Relaxed surfaces of Pt2Si (I4/mmm)

Miller indices refer to the conventional cell with roughly a = 3.9 Å, c = 6.0 Å. A slab's termination, or an adsorbate's site, needn't be the most stable one. Unless it was free, the lattice is the bulk crystal's, which may come from another functional.

A (101) slab with O added as an adsorbate (1 O, 18 Pt and 9 Si atoms), relaxed in RPBE with the first 15 atoms held:
28
Lattice="-5.9869 3.6222 0 -5.9869 -3.6222 0 0 0 22.5472" pbc="T T F"
Pt -5.987 -3.133 6.103
Pt -7.983 0.489 6.103
Pt -3.991 0.489 6.103
Si -7.983 -1.909 6.629
Si -3.991 -1.909 6.629
Si -5.987 1.713 6.629
Pt -9.978 -0.732 7.569
Pt -5.987 -0.732 7.569
Pt -1.996 -0.732 7.569
Pt -7.983 -1.985 9.181
Pt -3.991 -1.985 9.181
Pt -5.987 1.637 9.181
Si -9.978 -0.776 10.024
Si -5.987 -0.776 10.024
Si -1.996 -0.776 10.024
Pt -5.957 -3.19 10.845
Pt -7.983 0.428 10.81
Pt -4.021 0.432 10.845
Pt -1.996 -0.834 12.388
Pt -9.825 -0.871 12.52
Pt -6.14 -0.871 12.52
Si -5.916 -3.305 13.339
Si -4.062 0.317 13.339
Pt -3.932 -2.061 13.844
Pt -6.046 1.561 13.844
Pt -7.983 -2.412 14.156
Si -7.983 0.196 14.211
O -7.983 -0.792 15.51

A (101) slab with O added as an adsorbate (1 O, 18 Pt and 9 Si atoms), relaxed in RPBE with the first 15 atoms held:
28
Lattice="-5.9869 3.6222 0 -5.9869 -3.6222 0 0 0 22.5472" pbc="T T F"
Pt -5.987 -3.133 6.103
Pt -7.983 0.489 6.103
Pt -3.991 0.489 6.103
Si -7.983 -1.909 6.629
Si -3.991 -1.909 6.629
Si -5.987 1.713 6.629
Pt -9.978 -0.732 7.569
Pt -5.987 -0.732 7.569
Pt -1.996 -0.732 7.569
Pt -7.983 -1.985 9.181
Pt -3.991 -1.985 9.181
Pt -5.987 1.637 9.181
Si -9.978 -0.776 10.024
Si -5.987 -0.776 10.024
Si -1.996 -0.776 10.024
Pt -5.999 -3.173 10.841
Pt -7.971 0.449 10.841
Pt -3.991 0.429 10.869
Pt -9.978 -0.835 12.426
Pt -5.969 -0.762 12.499
Pt -2.014 -0.762 12.499
Si -6.026 -3.189 13.392
Si -7.943 0.433 13.392
Si -3.991 0.322 13.503
Pt -3.991 -2.116 13.922
Pt -7.919 -1.876 14.033
Pt -6.05 1.747 14.033
O -3.991 0.938 15.032

A (101) slab with OH added as an adsorbate (1 H, 1 O, 18 Pt and 9 Si atoms), relaxed in RPBE with the first 15 atoms held:
29
Lattice="-5.9869 3.6222 0 -5.9869 -3.6222 0 0 0 22.5472" pbc="T T F"
Pt -5.987 -3.133 6.103
Pt -7.983 0.489 6.103
Pt -3.991 0.489 6.103
Si -7.983 -1.909 6.629
Si -3.991 -1.909 6.629
Si -5.987 1.713 6.629
Pt -9.978 -0.732 7.569
Pt -5.987 -0.732 7.569
Pt -1.996 -0.732 7.569
Pt -7.983 -1.985 9.181
Pt -3.991 -1.985 9.181
Pt -5.987 1.637 9.181
Si -9.978 -0.776 10.024
Si -5.987 -0.776 10.024
Si -1.996 -0.776 10.024
Pt -5.987 -3.192 10.836
Pt -7.992 0.434 10.843
Pt -3.982 0.434 10.843
Pt -5.987 -0.798 12.439
Pt -9.98 -0.842 12.458
Pt -1.994 -0.842 12.458
Si -8.004 0.352 13.375
Si -3.97 0.352 13.375
Pt -7.868 -2.117 13.853
Pt -4.105 -2.117 13.853
Pt -5.987 1.627 13.891
Si -5.987 -3.363 14.692
O -5.987 -3.42 16.371
H -5.987 -2.56 16.821

A (101) slab with O added as an adsorbate (1 O, 18 Pt and 9 Si atoms), relaxed in r2SCAN with the first 15 atoms held:
28
Lattice="-5.9179 3.5704 0 -5.9179 -3.5704 0 0 0 22.4411" pbc="T T F"
Pt -5.918 -3.112 6.109
Pt -7.89 0.459 6.109
Pt -3.945 0.459 6.109
Si -7.89 -1.906 6.615
Si -3.945 -1.906 6.615
Si -5.918 1.664 6.615
Pt -9.863 -0.745 7.548
Pt -5.918 -0.745 7.548
Pt -1.973 -0.745 7.548
Pt -7.89 -1.981 9.138
Pt -3.945 -1.981 9.138
Pt -5.918 1.59 9.138
Si -9.863 -0.789 9.971
Si -5.918 -0.789 9.971
Si -1.973 -0.789 9.971
Pt -3.945 0.398 10.747
Pt -5.946 -3.169 10.781
Pt -7.862 0.402 10.781
Pt -9.865 -0.846 12.303
Pt -5.771 -0.877 12.432
Pt -2.119 -0.879 12.433
Si -5.989 -3.275 13.247
Si -7.82 0.294 13.247
Pt -7.953 -2.054 13.736
Pt -5.857 1.517 13.739
Pt -9.863 1.182 14.035
Si -3.946 0.184 14.127
O -3.943 -0.813 15.387

A (101) slab with O added as an adsorbate (1 O, 18 Pt and 9 Si atoms), relaxed in r2SCAN with the first 15 atoms held:
28
Lattice="-5.9179 3.5704 0 -5.9179 -3.5704 0 0 0 22.4411" pbc="T T F"
Pt -5.918 -3.112 6.109
Pt -7.89 0.459 6.109
Pt -3.945 0.459 6.109
Si -7.89 -1.906 6.615
Si -3.945 -1.906 6.615
Si -5.918 1.664 6.615
Pt -9.863 -0.745 7.548
Pt -5.918 -0.745 7.548
Pt -1.973 -0.745 7.548
Pt -7.89 -1.981 9.138
Pt -3.945 -1.981 9.138
Pt -5.918 1.59 9.138
Si -9.863 -0.789 9.971
Si -5.918 -0.789 9.971
Si -1.973 -0.789 9.971
Pt -5.918 -3.172 10.81
Pt -7.903 0.417 10.778
Pt -3.933 0.417 10.778
Pt -5.918 -0.835 12.336
Pt -9.872 -0.781 12.416
Pt -1.964 -0.781 12.416
Si -7.934 0.41 13.307
Si -3.902 0.41 13.307
Si -5.918 -3.293 13.387
Pt -5.918 1.465 13.817
Pt -7.936 -1.871 13.918
Pt -3.899 -1.871 13.918
O -5.918 -2.619 14.872

A (101) slab with OH added as an adsorbate (1 H, 1 O, 18 Pt and 9 Si atoms), relaxed in r2SCAN with the first 15 atoms held:
29
Lattice="-5.9179 3.5704 0 -5.9179 -3.5704 0 0 0 22.4411" pbc="T T F"
Pt -5.918 -3.112 6.109
Pt -7.89 0.459 6.109
Pt -3.945 0.459 6.109
Si -7.89 -1.906 6.615
Si -3.945 -1.906 6.615
Si -5.918 1.664 6.615
Pt -9.863 -0.745 7.548
Pt -5.918 -0.745 7.548
Pt -1.973 -0.745 7.548
Pt -7.89 -1.981 9.138
Pt -3.945 -1.981 9.138
Pt -5.918 1.59 9.138
Si -9.863 -0.789 9.971
Si -5.918 -0.789 9.971
Si -1.973 -0.789 9.971
Pt -5.918 -3.17 10.775
Pt -7.9 0.404 10.78
Pt -3.936 0.404 10.78
Pt -9.863 -0.852 12.371
Pt -1.972 -0.852 12.372
Pt -5.918 -0.806 12.353
Si -7.91 0.327 13.287
Si -3.925 0.327 13.287
Pt -7.775 -2.107 13.739
Pt -4.061 -2.108 13.739
Pt -5.918 1.59 13.779
Si -5.918 -3.329 14.585
O -5.917 -3.372 16.232
H -5.927 -2.53 16.695

A (101) slab (18 Pt and 9 Si atoms), relaxed in r2SCAN with the first 15 atoms held:
27
Lattice="-5.9179 3.5704 0 -5.9179 -3.5704 0 0 0 22.4411" pbc="T T F"
Pt -5.918 -3.112 6.109
Pt -7.89 0.459 6.109
Pt -3.945 0.459 6.109
Si -7.89 -1.906 6.615
Si -3.945 -1.906 6.615
Si -5.918 1.664 6.615
Pt -9.863 -0.745 7.548
Pt -5.918 -0.745 7.548
Pt -1.973 -0.745 7.548
Pt -7.89 -1.981 9.138
Pt -3.945 -1.981 9.138
Pt -5.918 1.59 9.138
Si -9.863 -0.789 9.971
Si -5.918 -0.789 9.971
Si -1.973 -0.789 9.971
Pt -5.918 -3.167 10.802
Pt -7.891 0.403 10.801
Pt -3.945 0.403 10.801
Pt -9.862 -0.834 12.393
Pt -5.918 -0.834 12.392
Pt -1.974 -0.834 12.394
Si -5.918 -3.242 13.324
Si -7.89 0.329 13.325
Si -3.945 0.329 13.325
Pt -7.89 -2.035 13.832
Pt -3.946 -2.036 13.832
Pt -5.918 1.535 13.83

A (001) slab with O added as an adsorbate (1 O, 24 Pt and 12 Si atoms), relaxed in r2SCAN with the first 22 atoms held:
37
Lattice="5.5794 5.5794 0 -5.5794 5.5794 0 0 0 23.1481" pbc="T T F"
Si 0 0 6.214
Si 0 5.579 6.214
Pt -1.425 1.426 7.39
Pt 1.425 1.426 7.39
Pt -4.154 4.154 7.39
Pt -1.425 4.154 7.39
Pt 1.425 4.154 7.39
Pt 4.154 4.154 7.39
Pt -1.425 7.005 7.39
Pt 1.425 7.005 7.39
Si 0 2.79 8.809
Si -2.79 5.579 8.81
Si 2.79 5.579 8.81
Si 0 8.369 8.809
Pt -1.395 1.395 10.324
Pt 1.395 1.395 10.324
Pt -4.185 4.185 10.324
Pt -1.395 4.185 10.324
Pt 1.395 4.185 10.324
Pt 4.185 4.185 10.324
Pt -1.395 6.974 10.324
Pt 1.395 6.974 10.324
Si 0 5.622 11.859
Si -2.751 8.369 11.854
Si 2.751 8.369 11.854
Si 0 11.117 11.859
Pt -1.444 4.234 13.243
Pt 1.444 4.234 13.243
Pt -4.135 6.926 13.243
Pt 4.136 6.926 13.243
Pt -4.171 4.196 13.304
Pt 4.171 4.197 13.304
Pt -1.409 6.963 13.305
Pt 1.409 6.963 13.305
Si 0 2.79 14.351
Si 0 8.37 14.674
O -0.001 8.374 16.207

A (001) slab with OH added as an adsorbate (1 H, 1 O, 24 Pt and 12 Si atoms), relaxed in r2SCAN with the first 22 atoms held:
38
Lattice="5.5794 5.5794 0 -5.5794 5.5794 0 0 0 23.1481" pbc="T T F"
Si 0 0 6.214
Si 0 5.579 6.214
Pt -1.425 1.426 7.39
Pt 1.425 1.426 7.39
Pt -4.154 4.154 7.39
Pt -1.425 4.154 7.39
Pt 1.425 4.154 7.39
Pt 4.154 4.154 7.39
Pt -1.425 7.005 7.39
Pt 1.425 7.005 7.39
Si 0 2.79 8.809
Si -2.79 5.579 8.81
Si 2.79 5.579 8.81
Si 0 8.369 8.809
Pt -1.395 1.395 10.324
Pt 1.395 1.395 10.324
Pt -4.185 4.185 10.324
Pt -1.395 4.185 10.324
Pt 1.395 4.185 10.324
Pt 4.185 4.185 10.324
Pt -1.395 6.974 10.324
Pt 1.395 6.974 10.324
Si -0.001 5.617 11.85
Si -2.754 8.368 11.848
Si 2.757 8.37 11.846
Si 0.001 11.125 11.849
Pt -1.438 4.23 13.243
Pt 1.439 4.229 13.239
Pt -4.139 6.931 13.243
Pt 4.143 6.933 13.241
Pt -4.162 4.207 13.311
Pt 4.163 4.209 13.307
Pt -1.414 6.956 13.319
Pt 1.42 6.953 13.307
Si 0.002 2.792 14.375
Si 0.001 8.37 14.558
O -0.019 8.35 16.187
H 0.581 8.937 16.653

A (101) slab with C added as an adsorbate (1 C, 18 Pt and 9 Si atoms), relaxed in r2SCAN with the first 15 atoms held:
28
Lattice="-5.9179 3.5704 0 -5.9179 -3.5704 0 0 0 22.4411" pbc="T T F"
Pt -5.918 -3.112 6.109
Pt -7.89 0.459 6.109
Pt -3.945 0.459 6.109
Si -7.89 -1.906 6.615
Si -3.945 -1.906 6.615
Si -5.918 1.664 6.615
Pt -9.863 -0.745 7.548
Pt -5.918 -0.745 7.548
Pt -1.973 -0.745 7.548
Pt -7.89 -1.981 9.138
Pt -3.945 -1.981 9.138
Pt -5.918 1.59 9.138
Si -9.863 -0.789 9.971
Si -5.918 -0.789 9.971
Si -1.973 -0.789 9.971
Pt -5.919 -3.185 10.798
Pt -7.901 0.44 10.787
Pt -3.935 0.442 10.79
Pt -5.919 -0.827 12.257
Pt -9.794 -0.677 12.444
Pt -2.045 -0.693 12.442
Si -5.922 -3.343 13.277
Si -3.634 0.748 13.476
Si -8.217 0.754 13.519
Pt -5.921 1.454 13.642
Pt -7.742 -1.432 14.183
Pt -4.109 -1.422 14.197
C -5.925 -2.106 14.646

A (101) slab with C added as an adsorbate (1 C, 18 Pt and 9 Si atoms), relaxed in r2SCAN with the first 15 atoms held:
28
Lattice="-5.9179 3.5704 0 -5.9179 -3.5704 0 0 0 22.4411" pbc="T T F"
Pt -5.918 -3.112 6.109
Pt -7.89 0.459 6.109
Pt -3.945 0.459 6.109
Si -7.89 -1.906 6.615
Si -3.945 -1.906 6.615
Si -5.918 1.664 6.615
Pt -9.863 -0.745 7.548
Pt -5.918 -0.745 7.548
Pt -1.973 -0.745 7.548
Pt -7.89 -1.981 9.138
Pt -3.945 -1.981 9.138
Pt -5.918 1.59 9.138
Si -9.863 -0.789 9.971
Si -5.918 -0.789 9.971
Si -1.973 -0.789 9.971
Pt -5.91 -3.161 10.795
Pt -7.89 0.426 10.779
Pt -3.953 0.409 10.795
Pt -9.806 -0.805 12.378
Pt -5.975 -0.805 12.378
Pt -1.973 -0.756 12.4
Si -5.914 -3.212 13.32
Si -3.949 0.359 13.32
Si -7.89 0.532 13.292
Pt -4.012 -1.963 13.842
Pt -5.851 1.607 13.842
Pt -7.89 -2.021 13.994
C -7.89 -0.4 14.961

A (101) slab with C added as an adsorbate (1 C, 18 Pt and 9 Si atoms), relaxed in r2SCAN with the first 15 atoms held:
28
Lattice="-5.9179 3.5704 0 -5.9179 -3.5704 0 0 0 22.4411" pbc="T T F"
Pt -5.918 -3.112 6.109
Pt -7.89 0.459 6.109
Pt -3.945 0.459 6.109
Si -7.89 -1.906 6.615
Si -3.945 -1.906 6.615
Si -5.918 1.664 6.615
Pt -9.863 -0.745 7.548
Pt -5.918 -0.745 7.548
Pt -1.973 -0.745 7.548
Pt -7.89 -1.981 9.138
Pt -3.945 -1.981 9.138
Pt -5.918 1.59 9.138
Si -9.863 -0.789 9.971
Si -5.918 -0.789 9.971
Si -1.973 -0.789 9.971
Pt -5.918 -3.157 10.792
Pt -7.903 0.401 10.799
Pt -3.933 0.401 10.799
Pt -9.922 -0.863 12.402
Pt -1.913 -0.863 12.402
Pt -5.918 -0.734 12.39
Si -5.918 -3.189 13.267
Si -7.916 0.337 13.305
Si -3.919 0.337 13.305
Pt -7.881 -2.015 13.781
Pt -3.955 -2.015 13.781
Pt -5.918 1.555 14.096
C -5.918 1.624 15.833

A (001) slab with C added as an adsorbate (1 C, 24 Pt and 12 Si atoms), relaxed in r2SCAN with the first 22 atoms held:
37
Lattice="5.5794 5.5794 0 -5.5794 5.5794 0 0 0 23.1481" pbc="T T F"
Si 0 0 6.214
Si 0 5.579 6.214
Pt -1.425 1.426 7.39
Pt 1.425 1.426 7.39
Pt -4.154 4.154 7.39
Pt -1.425 4.154 7.39
Pt 1.425 4.154 7.39
Pt 4.154 4.154 7.39
Pt -1.425 7.005 7.39
Pt 1.425 7.005 7.39
Si 0 2.79 8.809
Si -2.79 5.579 8.81
Si 2.79 5.579 8.81
Si 0 8.369 8.809
Pt -1.395 1.395 10.324
Pt 1.395 1.395 10.324
Pt -4.185 4.185 10.324
Pt -1.395 4.185 10.324
Pt 1.395 4.185 10.324
Pt 4.185 4.185 10.324
Pt -1.395 6.974 10.324
Pt 1.395 6.974 10.324
Si -2.79 2.839 11.808
Si -5.529 5.579 11.813
Si -0.05 5.579 11.813
Si -2.79 8.319 11.808
Pt -4.18 4.187 13.29
Pt -1.4 4.187 13.289
Pt 1.421 4.209 13.282
Pt 4.157 4.21 13.283
Pt 1.421 6.948 13.282
Pt 4.158 6.948 13.282
Pt -4.18 6.97 13.29
Pt -1.4 6.97 13.29
C 2.79 5.579 13.931
Si 0 2.789 14.593
Si 0 8.368 14.594

A (101) slab with CO added as an adsorbate (1 C, 1 O, 18 Pt and 9 Si atoms), relaxed in r2SCAN with the first 15 atoms held:
29
Lattice="-5.9179 3.5704 0 -5.9179 -3.5704 0 0 0 22.4411" pbc="T T F"
Pt -5.918 -3.112 6.109
Pt -7.89 0.459 6.109
Pt -3.945 0.459 6.109
Si -7.89 -1.906 6.615
Si -3.945 -1.906 6.615
Si -5.918 1.664 6.615
Pt -9.863 -0.745 7.548
Pt -5.918 -0.745 7.548
Pt -1.973 -0.745 7.548
Pt -7.89 -1.981 9.138
Pt -3.945 -1.981 9.138
Pt -5.918 1.59 9.138
Si -9.863 -0.789 9.971
Si -5.918 -0.789 9.971
Si -1.973 -0.789 9.971
Pt -5.934 -3.176 10.794
Pt -7.874 0.394 10.794
Pt -3.945 0.418 10.796
Pt -5.855 -0.875 12.392
Pt -2.035 -0.875 12.392
Pt -9.863 -0.759 12.385
Si -5.923 -3.24 13.319
Si -7.883 0.33 13.318
Si -3.945 0.332 13.325
Pt -7.895 -2.032 13.77
Pt -5.912 1.538 13.77
Pt -3.944 -2.037 14.116
C -3.94 -2.124 16.007
O -3.936 -2.186 17.147

A (001) slab with CO added as an adsorbate (1 C, 1 O, 24 Pt and 12 Si atoms), relaxed in r2SCAN with the first 22 atoms held:
38
Lattice="5.5794 5.5794 0 -5.5794 5.5794 0 0 0 23.1481" pbc="T T F"
Si 0 0 6.214
Si 0 5.579 6.214
Pt -1.425 1.426 7.39
Pt 1.425 1.426 7.39
Pt -4.154 4.154 7.39
Pt -1.425 4.154 7.39
Pt 1.425 4.154 7.39
Pt 4.154 4.154 7.39
Pt -1.425 7.005 7.39
Pt 1.425 7.005 7.39
Si 0 2.79 8.809
Si -2.79 5.579 8.81
Si 2.79 5.579 8.81
Si 0 8.369 8.809
Pt -1.395 1.395 10.324
Pt 1.395 1.395 10.324
Pt -4.185 4.185 10.324
Pt -1.395 4.185 10.324
Pt 1.395 4.185 10.324
Pt 4.185 4.185 10.324
Pt -1.395 6.974 10.324
Pt 1.395 6.974 10.324
Si 2.79 2.802 11.817
Si 0.014 5.579 11.821
Si 5.565 5.579 11.821
Si 2.79 8.356 11.817
Pt -4.16 4.211 13.299
Pt -1.419 4.21 13.299
Pt 1.411 4.199 13.257
Pt 4.169 4.199 13.257
Pt -4.16 6.948 13.299
Pt -1.42 6.948 13.3
Pt 1.41 6.959 13.257
Pt 4.169 6.959 13.257
Si 0 2.79 14.516
C -2.788 5.58 14.46
Si 0.001 8.369 14.516
O -2.789 5.579 15.643

A (001) slab with CO added as an adsorbate (1 C, 1 O, 24 Pt and 12 Si atoms), relaxed in r2SCAN with the first 22 atoms held:
38
Lattice="5.5794 5.5794 0 -5.5794 5.5794 0 0 0 23.1481" pbc="T T F"
Si 0 0 6.214
Si 0 5.579 6.214
Pt -1.425 1.426 7.39
Pt 1.425 1.426 7.39
Pt -4.154 4.154 7.39
Pt -1.425 4.154 7.39
Pt 1.425 4.154 7.39
Pt 4.154 4.154 7.39
Pt -1.425 7.005 7.39
Pt 1.425 7.005 7.39
Si 0 2.79 8.809
Si -2.79 5.579 8.81
Si 2.79 5.579 8.81
Si 0 8.369 8.809
Pt -1.395 1.395 10.324
Pt 1.395 1.395 10.324
Pt -4.185 4.185 10.324
Pt -1.395 4.185 10.324
Pt 1.395 4.185 10.324
Pt 4.185 4.185 10.324
Pt -1.395 6.974 10.324
Pt 1.395 6.974 10.324
Si 2.8 2.81 11.812
Si 0.032 5.579 11.816
Si 5.552 5.579 11.811
Si 2.8 8.348 11.812
Pt -1.402 4.205 13.211
Pt -1.402 6.954 13.211
Pt -4.146 4.218 13.333
Pt 1.423 4.198 13.262
Pt 4.159 4.213 13.27
Pt -4.146 6.94 13.333
Pt 4.159 6.946 13.27
Pt 1.423 6.961 13.262
Si -0.045 2.836 14.495
Si -0.045 8.323 14.495
C -3.629 5.579 14.784
O -3.353 5.579 15.911
